Relaxed structures: Pnnm OsSb2(010) on P43212 SiO2(100)

7 cells of OsSb2(010) on 2 of SiO2(100), with [10-2] along [001]; the film is strained by +1.2% and −4.9% in the plane and +1.9% along its normal. The learned potential PET-MAD placed the film on the substrate, for up to three pairs of terminations. DFT then relaxed up to 6 Å on each side of the interface, with the rest of the substrate held and the rest of the film rigid, and the same atoms of each slab alone.

The interface (120 O, 49 Os, 98 Sb and 60 Si atoms), relaxed in r2SCAN+rVV10:
327
Lattice="0 8.595 0 -15.0357 0 0 0 0 56" pbc="T T F"
O -9.611 8.326 7.186
O -2.093 8.326 7.186
O -12.152 1.712 7.41
O -4.634 1.712 7.41
O -8.225 2.144 7.594
O -0.707 2.144 7.594
O -14.627 8.173 7.766
O -7.109 8.173 7.766
Si -8.407 0.675 7.972
Si -0.889 0.675 7.972
Si -10.496 7.324 8.007
Si -2.979 7.324 8.007
O -12.065 7.532 8.105
O -4.548 7.532 8.105
O -9.966 5.899 8.384
O -2.448 5.899 8.384
Si -13.585 7.311 8.523
Si -6.067 7.311 8.523
Si -12.041 2.366 8.805
Si -4.523 2.366 8.805
O -10.812 3.443 9.015
O -3.294 3.443 9.015
O -13.795 5.816 8.978
O -6.277 5.816 8.978
O -13.352 3.193 9.361
O -5.835 3.193 9.361
O -8.281 4.187 9.392
O -0.763 4.187 9.392
Si -9.813 4.587 9.411
Si -2.295 4.587 9.411
O -8.826 0.15 9.543
O -1.308 0.15 9.543
Si -14.268 4.413 9.748
Si -6.75 4.413 9.748
O -11.797 1.221 10.02
O -4.279 1.221 10.02
O -13.918 8.314 10.636
O -6.401 8.314 10.636
O -10.207 5.206 10.842
O -2.69 5.206 10.842
Si -8.077 0.003 10.988
Si -0.56 0.003 10.988
Si -12.348 0.225 11.119
Si -4.83 0.225 11.119
O -11.413 7.482 11.151
O -3.895 7.482 11.151
O -14.126 4.816 11.303
O -6.608 4.816 11.303
Si -10.204 6.528 11.743
Si -2.686 6.528 11.743
O -8.752 7.283 11.672
O -1.234 7.283 11.672
O -8.319 1.27 11.946
O -0.801 1.27 11.946
O -12.301 0.877 12.591
O -4.783 0.877 12.591
Si -14.135 4.307 12.819
Si -6.617 4.307 12.819
O -12.823 3.421 13.113
O -5.306 3.421 13.113
Si -8.837 2.158 13.237
Si -1.319 2.158 13.237
O -7.954 3.495 13.195
O -0.436 3.495 13.195
O -10.396 6.021 13.248
O -2.878 6.021 13.248
O -10.387 2.574 13.257
O -2.869 2.574 13.257
Si -11.918 2.149 13.496
Si -4.401 2.149 13.496
O -14.093 5.644 13.701
O -6.575 5.644 13.701
O -8.46 1.347 14.574
O -0.942 1.347 14.574
Si -10.635 6.446 14.779
Si -3.117 6.446 14.779
O -12.157 1.724 15.027
O -4.639 1.724 15.027
Si -13.717 6.456 15.038
Si -6.199 6.456 15.038
O -12.167 6.871 15.018
O -4.649 6.871 15.018
O -14.6 7.793 15.08
O -7.082 7.793 15.08
O -9.73 7.718 15.162
O -2.212 7.718 15.162
Si -8.418 0.01 15.456
Si -0.9 0.01 15.456
O -10.253 5.174 15.684
O -2.735 5.174 15.684
O -14.011 5.569 16.35
O -6.494 5.569 16.35
Si -12.177 2.139 16.578
Si -4.659 2.139 16.578
O -13.489 3.026 16.872
O -5.971 3.026 16.872
O -8.398 0.425 17.007
O -0.88 0.425 17.007
O -10.841 2.951 16.954
O -3.323 2.951 16.954
O -8.408 3.872 17.016
O -0.89 3.872 17.016
Si -9.958 4.288 16.996
Si -2.44 4.288 16.996
Si -14.394 4.298 17.255
Si -6.876 4.298 17.255
O -12.219 0.802 17.46
O -4.701 0.802 17.46
O -10.334 5.1 18.333
O -2.817 5.1 18.333
Si -8.159 0 18.538
Si -0.642 0 18.538
O -14.155 4.723 18.786
O -6.638 4.723 18.786
O -11.713 7.248 18.839
O -4.195 7.248 18.839
O -14.146 8.17 18.777
O -6.628 8.17 18.777
Si -12.596 8.585 18.797
Si -5.078 8.585 18.797
O -9.065 7.323 18.921
O -1.547 7.323 18.921
Si -10.376 6.437 19.215
Si -2.858 6.437 19.215
O -8.542 1.272 19.443
O -1.024 1.272 19.443
O -4.739 0.795 20.126
O -12.286 0.725 20.199
Si -14.123 4.229 20.305
Si -6.653 4.266 20.331
O -12.914 3.193 20.48
O -5.43 3.252 20.627
O -8.125 3.633 20.564
Si -8.867 2.209 20.728
O -0.525 3.584 20.664
Si -1.313 2.173 20.772
O -10.354 6.066 20.792
O -2.876 6.085 20.778
O -10.456 2.421 20.912
O -2.896 2.486 20.868
Si -12.012 2.023 21.107
Si -4.445 2.049 21.072
O -13.784 5.533 21.151
O -6.461 5.572 21.236
O -0.72 1.463 22.099
O -8.23 1.589 22.063
O -14.582 7.721 22.181
O -7.058 7.891 22.242
Si -10.491 6.707 22.271
Si -3.053 6.696 22.255
Si -13.588 6.483 22.416
O -9.7 8.101 22.425
Si -6.188 6.562 22.467
O -2.184 8.022 22.536
O -4.748 1.538 22.577
O -12.502 1.767 22.647
O -4.613 6.937 22.557
O -12.054 6.968 22.562
Si -8.273 0.184 22.839
Si -0.696 0.037 22.861
O -2.419 5.575 23.22
O -9.8 5.704 23.355
O -10.816 3.339 23.613
O -3.019 2.98 23.749
O -13.957 5.655 23.74
O -5.548 3.638 23.855
O -6.672 5.921 23.875
Si -4.545 2.369 23.955
Si -12.079 2.388 24.098
Si -9.636 4.303 24.117
O -8.105 3.814 24.155
Si -2.306 4.341 24.203
O -0.356 0.191 24.428
O -8.085 0.438 24.401
O -0.747 3.968 24.43
Si -6.663 4.472 24.716
O -13.244 3.352 24.838
Si -14.363 4.653 24.956
O -11.592 1.281 25.145
O -4.673 1.586 25.334
Sb -5.65 7.289 25.933
Sb -12.05 6.266 26.173
Sb -8.381 0.701 26.335
Sb -15.004 8.138 26.306
Sb -3.598 4.814 26.391
Sb -1.619 2.292 26.489
Sb -10.133 3.815 26.554
Os -6.106 4.84 27.047
Os -10.78 1.344 27.05
Os -14.405 5.768 27.097
Os -4.107 2.363 27.247
Os -12.544 3.72 27.331
Os -2.252 0.082 27.375
Os -7.839 7.037 27.392
Sb -13.129 1.207 28.049
Sb -6.57 2.392 28.051
Sb -1.932 6.165 28.148
Sb -10.44 7.496 28.179
Sb -15.002 3.625 28.291
Sb -4.573 8.547 28.279
Sb -8.426 4.812 28.364
Sb -1.197 0.561 29.649
Sb -9.808 1.806 29.575
Sb -3.317 3.039 29.63
Sb -5.362 5.472 29.615
Sb -13.937 6.682 29.592
Sb -11.836 4.279 29.676
Sb -7.547 7.923 29.724
Os -13.753 0.519 30.555
Os -7.332 1.762 30.57
Os -0.849 2.973 30.634
Os -2.931 5.45 30.612
Os -11.501 6.713 30.604
Os -9.391 4.182 30.657
Os -5.13 7.881 30.682
Sb -11.264 0.492 31.597
Sb -4.821 1.72 31.597
Sb -13.412 2.948 31.597
Sb -6.968 4.176 31.597
Sb -0.525 5.404 31.597
Sb -9.117 6.632 31.597
Sb -2.673 7.86 31.597
Sb -8.041 1.107 33.041
Sb -1.597 2.334 33.041
Sb -10.189 3.562 33.041
Sb -3.745 4.79 33.041
Sb -12.337 6.018 33.041
Sb -5.893 7.246 33.041
Sb -14.485 8.474 33.041
Os -10.49 1.133 34.026
Os -4.046 2.36 34.026
Os -12.638 3.588 34.026
Os -6.194 4.816 34.026
Os -14.786 6.044 34.026
Os -8.342 7.272 34.026
Os -1.898 8.5 34.026
Sb -12.939 1.166 35.014
Sb -6.495 2.394 35.014
Sb -0.051 3.621 35.014
Sb -8.643 4.849 35.014
Sb -2.199 6.077 35.014
Sb -10.791 7.305 35.014
Sb -4.347 8.533 35.014
Sb -1.126 0.553 36.455
Sb -9.718 1.781 36.455
Sb -3.274 3.009 36.455
Sb -11.866 4.237 36.455
Sb -5.422 5.465 36.455
Sb -14.014 6.692 36.455
Sb -7.57 7.92 36.455
Os -13.712 0.52 37.443
Os -7.269 1.748 37.443
Os -0.825 2.976 37.443
Os -9.416 4.204 37.443
Os -2.973 5.431 37.443
Os -11.564 6.659 37.443
Os -5.12 7.887 37.443
Sb -11.264 0.492 38.429
Sb -4.821 1.72 38.429
Sb -13.412 2.948 38.429
Sb -6.968 4.176 38.429
Sb -0.525 5.404 38.429
Sb -9.117 6.632 38.429
Sb -2.673 7.86 38.429
Sb -8.041 1.107 39.873
Sb -1.597 2.334 39.873
Sb -10.189 3.562 39.873
Sb -3.745 4.79 39.873
Sb -12.337 6.018 39.873
Sb -5.893 7.246 39.873
Sb -14.485 8.474 39.873
Os -10.49 1.133 40.858
Os -4.046 2.36 40.858
Os -12.638 3.588 40.858
Os -6.194 4.816 40.858
Os -14.786 6.044 40.858
Os -8.342 7.272 40.858
Os -1.898 8.5 40.858
Sb -12.939 1.166 41.846
Sb -6.495 2.394 41.846
Sb -0.051 3.621 41.846
Sb -8.643 4.849 41.846
Sb -2.199 6.077 41.846
Sb -10.791 7.305 41.846
Sb -4.347 8.533 41.846
Sb -1.126 0.553 43.287
Sb -9.718 1.781 43.287
Sb -3.274 3.009 43.287
Sb -11.866 4.237 43.287
Sb -5.422 5.465 43.287
Sb -14.014 6.692 43.287
Sb -7.57 7.92 43.287
Os -13.721 0.509 44.277
Os -7.277 1.736 44.277
Os -0.833 2.964 44.277
Os -9.425 4.192 44.277
Os -2.981 5.42 44.277
Os -11.573 6.648 44.277
Os -5.129 7.876 44.277
Sb -11.275 0.477 45.228
Sb -4.831 1.705 45.228
Sb -13.423 2.933 45.228
Sb -6.979 4.161 45.228
Sb -0.535 5.389 45.228
Sb -9.127 6.617 45.228
Sb -2.683 7.844 45.228
Sb -8.025 1.107 46.784
Sb -1.581 2.334 46.784
Sb -10.173 3.562 46.784
Sb -3.729 4.79 46.784
Sb -12.32 6.018 46.784
Sb -5.877 7.246 46.784
Sb -14.469 8.474 46.784
Os -10.555 1.073 47.545
Os -4.111 2.3 47.545
Os -12.703 3.528 47.545
Os -6.259 4.756 47.545
Os -14.851 5.984 47.545
Os -8.407 7.212 47.545
Os -1.963 8.44 47.545
Sb -12.885 1.204 48.849
Sb -6.441 2.432 48.849
Sb -15.033 3.66 48.849
Sb -8.589 4.888 48.849
Sb -2.145 6.116 48.849
Sb -10.737 7.344 48.849
Sb -4.293 8.572 48.849

The strained slab of Pnnm OsSb2(010) alone (49 Os and 98 Sb atoms), relaxed in r2SCAN+rVV10:
147
Lattice="0 8.595 0 -15.0357 0 0 0 0 35.84" pbc="T T F"
Sb -10.675 0.706 6.558
Sb -2.083 1.933 6.558
Sb -8.527 3.161 6.558
Sb -14.971 4.389 6.558
Sb -6.379 5.617 6.558
Sb -12.823 6.845 6.558
Sb -4.231 8.073 6.558
Os -8.305 0.806 7.81
Os -14.749 2.034 7.81
Os -6.157 3.262 7.81
Os -12.601 4.49 7.81
Os -4.009 5.718 7.81
Os -10.453 6.946 7.81
Os -1.861 8.173 7.81
Sb -5.794 0.791 8.624
Sb -12.238 2.019 8.624
Sb -3.646 3.247 8.624
Sb -10.09 4.474 8.624
Sb -1.498 5.702 8.624
Sb -7.942 6.93 8.624
Sb -14.386 8.158 8.624
Sb -2.579 0.177 10.133
Sb -9.023 1.405 10.133
Sb -0.431 2.633 10.133
Sb -6.875 3.861 10.133
Sb -13.319 5.089 10.133
Sb -4.727 6.317 10.133
Sb -11.171 7.545 10.133
Os -5.023 0.141 11.089
Os -11.466 1.369 11.089
Os -2.875 2.597 11.089
Os -9.319 3.825 11.089
Os -0.727 5.053 11.089
Os -7.17 6.281 11.089
Os -13.614 7.508 11.089
Sb -7.46 0.1 12.072
Sb -13.904 1.328 12.072
Sb -5.312 2.556 12.072
Sb -11.756 3.784 12.072
Sb -3.164 5.012 12.072
Sb -9.608 6.24 12.072
Sb -1.016 7.467 12.072
Sb -10.683 0.714 13.515
Sb -2.091 1.942 13.515
Sb -8.535 3.17 13.515
Sb -14.979 4.398 13.515
Sb -6.388 5.626 13.515
Sb -12.831 6.854 13.515
Sb -4.239 8.081 13.515
Os -8.235 0.74 14.5
Os -14.678 1.968 14.5
Os -6.087 3.196 14.5
Os -12.53 4.424 14.5
Os -3.939 5.652 14.5
Os -10.382 6.88 14.5
Os -1.791 8.107 14.5
Sb -5.785 0.774 15.489
Sb -12.229 2.001 15.489
Sb -3.637 3.229 15.489
Sb -10.081 4.457 15.489
Sb -1.489 5.685 15.489
Sb -7.933 6.913 15.489
Sb -14.377 8.141 15.489
Sb -2.562 0.161 16.93
Sb -9.006 1.389 16.93
Sb -0.414 2.617 16.93
Sb -6.858 3.844 16.93
Sb -13.302 5.072 16.93
Sb -4.71 6.3 16.93
Sb -11.154 7.528 16.93
Os -5.012 0.128 17.917
Os -11.456 1.356 17.917
Os -2.864 2.584 17.917
Os -9.308 3.811 17.917
Os -0.716 5.039 17.917
Os -7.16 6.267 17.917
Os -13.604 7.495 17.917
Sb -7.46 0.1 18.904
Sb -13.904 1.328 18.904
Sb -5.312 2.556 18.904
Sb -11.756 3.784 18.904
Sb -3.164 5.012 18.904
Sb -9.608 6.24 18.904
Sb -1.016 7.467 18.904
Sb -10.683 0.714 20.347
Sb -2.091 1.942 20.347
Sb -8.535 3.17 20.347
Sb -14.979 4.398 20.347
Sb -6.388 5.626 20.347
Sb -12.831 6.854 20.347
Sb -4.239 8.081 20.347
Os -8.235 0.74 21.332
Os -14.678 1.968 21.332
Os -6.087 3.196 21.332
Os -12.53 4.424 21.332
Os -3.939 5.652 21.332
Os -10.382 6.88 21.332
Os -1.791 8.107 21.332
Sb -5.785 0.774 22.321
Sb -12.229 2.001 22.321
Sb -3.637 3.229 22.321
Sb -10.081 4.457 22.321
Sb -1.489 5.685 22.321
Sb -7.933 6.913 22.321
Sb -14.377 8.141 22.321
Sb -2.562 0.161 23.762
Sb -9.006 1.389 23.762
Sb -0.414 2.617 23.762
Sb -6.858 3.844 23.762
Sb -13.302 5.072 23.762
Sb -4.71 6.3 23.762
Sb -11.154 7.528 23.762
Os -5.004 0.116 24.751
Os -11.447 1.344 24.751
Os -2.856 2.572 24.751
Os -9.3 3.8 24.751
Os -0.708 5.028 24.751
Os -7.152 6.256 24.751
Os -13.595 7.484 24.751
Sb -7.449 0.085 25.702
Sb -13.893 1.313 25.702
Sb -5.301 2.541 25.702
Sb -11.745 3.769 25.702
Sb -3.153 4.997 25.702
Sb -9.597 6.224 25.702
Sb -1.005 7.452 25.702
Sb -10.7 0.715 27.259
Sb -2.108 1.942 27.259
Sb -8.552 3.17 27.259
Sb -14.996 4.398 27.259
Sb -6.404 5.626 27.259
Sb -12.848 6.854 27.259
Sb -4.256 8.082 27.259
Os -8.169 0.68 28.02
Os -14.613 1.908 28.02
Os -6.021 3.136 28.02
Os -12.465 4.364 28.02
Os -3.874 5.592 28.02
Os -10.317 6.82 28.02
Os -1.726 8.048 28.02
Sb -5.84 0.812 29.324
Sb -12.284 2.04 29.324
Sb -3.692 3.268 29.324
Sb -10.136 4.496 29.324
Sb -1.544 5.724 29.324
Sb -7.987 6.952 29.324
Sb -14.431 8.179 29.324

The interface (120 O, 49 Os, 98 Sb and 60 Si atoms), relaxed in r2SCAN+rVV10:
327
Lattice="0 8.595 0 -15.0357 0 0 0 0 56" pbc="T T F"
O -13.29 5.461 7.141
O -5.772 5.461 7.141
O -8.188 4.099 7.456
O -0.67 4.099 7.456
O -10.722 3.102 7.579
O -3.204 3.102 7.579
O -8.773 0.838 7.729
O -1.255 0.838 7.729
Si -12.028 2.274 7.969
Si -4.51 2.274 7.969
O -13.435 2.917 7.966
O -5.918 2.917 7.966
Si -14.111 4.5 7.982
Si -6.593 4.5 7.982
Si -9.594 4.102 8.106
Si -2.076 4.102 8.106
O -11.87 0.785 8.377
O -4.353 0.785 8.377
Si -8.252 0.25 9.059
Si -0.734 0.25 9.059
O -10.127 5.172 9.098
O -2.609 5.172 9.098
O -14.2 8.269 9.165
O -6.682 8.269 9.165
Si -12.679 8.466 9.549
Si -5.161 8.466 9.549
O -14.387 4.699 9.575
O -6.869 4.699 9.575
O -11.798 7.124 9.619
O -4.28 7.124 9.619
O -9.128 7.562 9.694
O -1.61 7.562 9.694
Si -10.326 6.573 9.995
Si -2.808 6.573 9.995
O -8.273 1.399 10.251
O -0.755 1.399 10.251
O -12.458 0.732 10.906
O -4.94 0.732 10.906
Si -14.232 4.277 11.118
Si -6.714 4.277 11.118
O -12.939 3.292 11.285
O -5.421 3.292 11.285
O -10.457 2.41 11.384
O -2.939 2.41 11.384
Si -8.843 2.159 11.52
Si -1.325 2.159 11.52
O -10.358 6.044 11.512
O -2.84 6.044 11.512
O -8.095 3.594 11.617
O -0.577 3.594 11.617
Si -12.003 2.043 11.739
Si -4.485 2.043 11.739
O -14.03 5.618 11.975
O -6.512 5.618 11.975
O -8.46 1.347 12.849
O -0.942 1.347 12.849
Si -10.635 6.446 13.055
Si -3.117 6.446 13.055
O -12.157 1.724 13.303
O -4.639 1.724 13.303
Si -13.717 6.456 13.314
Si -6.199 6.456 13.314
O -12.167 6.871 13.294
O -4.649 6.871 13.294
O -9.73 7.718 13.437
O -2.212 7.718 13.437
O -14.6 7.793 13.356
O -7.082 7.793 13.356
Si -8.418 0.01 13.732
Si -0.9 0.01 13.732
O -10.253 5.174 13.96
O -2.735 5.174 13.96
O -14.011 5.569 14.625
O -6.494 5.569 14.625
Si -12.177 2.139 14.853
Si -4.659 2.139 14.853
O -13.489 3.026 15.148
O -5.971 3.026 15.148
O -10.841 2.951 15.23
O -3.323 2.951 15.23
O -8.398 0.425 15.282
O -0.88 0.425 15.282
O -8.408 3.872 15.292
O -0.89 3.872 15.292
Si -9.958 4.288 15.272
Si -2.44 4.288 15.272
Si -14.394 4.298 15.53
Si -6.876 4.298 15.53
O -12.219 0.802 15.736
O -4.701 0.802 15.736
O -10.334 5.1 16.608
O -2.817 5.1 16.608
Si -8.159 0 16.814
Si -0.642 0 16.814
O -14.155 4.723 17.062
O -6.638 4.723 17.062
O -11.713 7.248 17.115
O -4.195 7.248 17.115
O -14.146 8.17 17.052
O -6.628 8.17 17.052
Si -12.596 8.585 17.073
Si -5.078 8.585 17.073
O -9.065 7.323 17.196
O -1.547 7.323 17.196
Si -10.376 6.437 17.491
Si -2.858 6.437 17.491
O -8.542 1.272 17.719
O -1.024 1.272 17.719
O -12.301 0.877 18.384
O -4.783 0.877 18.384
Si -14.135 4.307 18.612
Si -6.617 4.307 18.612
O -12.823 3.421 18.907
O -5.306 3.421 18.907
Si -8.837 2.158 19.03
Si -1.319 2.158 19.03
O -7.954 3.495 18.989
O -0.436 3.495 18.989
O -10.396 6.021 19.041
O -2.878 6.021 19.041
O -10.387 2.574 19.051
O -2.869 2.574 19.051
Si -11.918 2.149 19.289
Si -4.401 2.149 19.289
O -14.093 5.644 19.495
O -6.575 5.644 19.495
O -8.434 1.334 20.355
O -0.856 1.41 20.391
Si -3.076 6.553 20.544
Si -10.633 6.457 20.588
O -12.167 1.706 20.825
O -4.691 1.776 20.827
Si -13.706 6.448 20.825
Si -6.143 6.431 20.817
O -12.168 6.939 20.775
O -4.619 6.941 20.778
O -2.273 7.923 20.756
O -14.668 7.738 20.917
O -7.095 7.718 20.912
O -9.724 7.733 20.966
Si -0.925 0.051 21.247
Si -8.397 0.009 21.26
O -10.284 5.192 21.536
O -2.495 5.423 21.526
O -6.218 5.372 22.009
O -13.838 5.438 22.064
Si -12.042 2.096 22.382
Si -4.556 2.228 22.361
O -0.714 3.687 22.447
O -10.625 2.817 22.633
O -3.283 3.174 22.564
O -8.273 3.934 22.727
Si -2.179 4.323 22.652
O -1.054 0.349 22.845
O -8.293 0.47 22.81
O -13.267 3.014 22.834
Si -9.854 4.228 22.766
O -5.892 2.926 22.916
Si -14.313 4.214 22.985
Si -6.741 4.302 23.075
O -4.269 0.894 23.217
O -12.13 0.782 23.317
O -14.068 7.599 23.582
O -6.203 7.691 23.614
O -11.288 7.022 23.767
O -3.614 6.991 23.764
Si -4.712 8.152 23.947
Si -12.553 7.982 23.976
O -2.147 4.966 24.138
O -8.667 6.882 24.131
Si -7.709 8.189 24.056
O -10.228 4.837 24.23
Si -0.328 8.414 24.201
O -14.363 4.736 24.509
O -6.528 4.938 24.526
Si -10.093 6.39 24.782
Si -2.666 6.276 24.944
O -1.347 7.395 25.057
O -14.773 0.926 25.193
O -7.516 0.382 25.417
Sb -8.657 3.042 26.045
Sb -2.343 2.054 26.222
Sb -10.697 0.833 26.372
Sb -14.517 4.169 26.392
Sb -5.985 5.185 26.396
Sb -12.835 7.132 26.401
Sb -4.377 8.341 26.46
Os -14.957 1.756 27.123
Os -3.648 5.959 27.117
Os -10.354 6.927 27.143
Os -8.315 0.695 27.333
Os -1.883 8.208 27.324
Os -12.276 4.839 27.428
Os -6.484 2.933 27.457
Sb -3.883 3.426 28.141
Sb -1.355 5.709 28.139
Sb -7.891 6.841 28.097
Sb -12.463 2.281 28.172
Sb -9.891 4.462 28.171
Sb -14.491 8.177 28.339
Sb -5.951 0.721 28.445
Sb -0.491 2.609 29.589
Sb -4.654 6.33 29.638
Sb -2.594 0.215 29.681
Sb -9.079 1.389 29.683
Sb -6.892 3.837 29.748
Sb -13.267 5.128 29.73
Sb -11.15 7.574 29.656
Os -11.524 1.4 30.628
Os -2.91 2.644 30.636
Os -0.7 5.038 30.61
Os -7.131 6.269 30.617
Os -5.025 0.109 30.706
Os -9.324 3.826 30.674
Os -13.604 7.532 30.677
Sb -7.474 0.113 31.632
Sb -13.918 1.341 31.632
Sb -5.326 2.569 31.632
Sb -11.77 3.797 31.632
Sb -3.178 5.025 31.632
Sb -9.622 6.253 31.632
Sb -1.03 7.48 31.632
Sb -10.697 0.727 33.075
Sb -2.105 1.955 33.075
Sb -8.549 3.183 33.075
Sb -14.993 4.411 33.075
Sb -6.401 5.639 33.075
Sb -12.845 6.867 33.075
Sb -4.253 8.094 33.075
Os -8.248 0.753 34.06
Os -14.692 1.981 34.06
Os -6.1 3.209 34.06
Os -12.544 4.437 34.06
Os -3.953 5.665 34.06
Os -10.396 6.893 34.06
Os -1.804 8.12 34.06
Sb -5.799 0.786 35.049
Sb -12.243 2.014 35.049
Sb -3.651 3.242 35.049
Sb -10.095 4.47 35.049
Sb -1.503 5.698 35.049
Sb -7.947 6.926 35.049
Sb -14.391 8.154 35.049
Sb -2.576 0.174 36.49
Sb -9.02 1.402 36.49
Sb -0.428 2.63 36.49
Sb -6.872 3.857 36.49
Sb -13.316 5.085 36.49
Sb -4.724 6.313 36.49
Sb -11.168 7.541 36.49
Os -5.026 0.141 37.477
Os -11.47 1.369 37.477
Os -2.878 2.596 37.477
Os -9.322 3.824 37.477
Os -0.73 5.052 37.477
Os -7.174 6.28 37.477
Os -13.618 7.508 37.477
Sb -7.474 0.113 38.464
Sb -13.918 1.341 38.464
Sb -5.326 2.569 38.464
Sb -11.77 3.797 38.464
Sb -3.178 5.025 38.464
Sb -9.622 6.253 38.464
Sb -1.03 7.48 38.464
Sb -10.697 0.727 39.907
Sb -2.105 1.955 39.907
Sb -8.549 3.183 39.907
Sb -14.993 4.411 39.907
Sb -6.401 5.639 39.907
Sb -12.845 6.867 39.907
Sb -4.253 8.094 39.907
Os -8.248 0.753 40.892
Os -14.692 1.981 40.892
Os -6.1 3.209 40.892
Os -12.544 4.437 40.892
Os -3.953 5.665 40.892
Os -10.396 6.893 40.892
Os -1.804 8.12 40.892
Sb -5.799 0.786 41.881
Sb -12.243 2.014 41.881
Sb -3.651 3.242 41.881
Sb -10.095 4.47 41.881
Sb -1.503 5.698 41.881
Sb -7.947 6.926 41.881
Sb -14.391 8.154 41.881
Sb -2.576 0.174 43.322
Sb -9.02 1.402 43.322
Sb -0.428 2.63 43.322
Sb -6.872 3.857 43.322
Sb -13.316 5.085 43.322
Sb -4.724 6.313 43.322
Sb -11.168 7.541 43.322
Os -5.018 0.129 44.311
Os -11.461 1.357 44.311
Os -2.87 2.585 44.311
Os -9.313 3.813 44.311
Os -0.722 5.041 44.311
Os -7.165 6.269 44.311
Os -13.609 7.496 44.311
Sb -7.463 0.098 45.262
Sb -13.907 1.326 45.262
Sb -5.315 2.554 45.262
Sb -11.759 3.781 45.262
Sb -3.167 5.009 45.262
Sb -9.611 6.237 45.262
Sb -1.019 7.465 45.262
Sb -10.713 0.727 46.819
Sb -2.122 1.955 46.819
Sb -8.566 3.183 46.819
Sb -15.009 4.411 46.819
Sb -6.418 5.639 46.819
Sb -12.861 6.867 46.819
Sb -4.27 8.095 46.819
Os -8.183 0.693 47.58
Os -14.627 1.921 47.58
Os -6.035 3.149 47.58
Os -12.479 4.377 47.58
Os -3.887 5.605 47.58
Os -10.331 6.833 47.58
Os -1.739 8.06 47.58
Sb -5.854 0.825 48.884
Sb -12.297 2.053 48.884
Sb -3.705 3.281 48.884
Sb -10.149 4.509 48.884
Sb -1.558 5.737 48.884
Sb -8.001 6.964 48.884
Sb -14.445 8.192 48.884
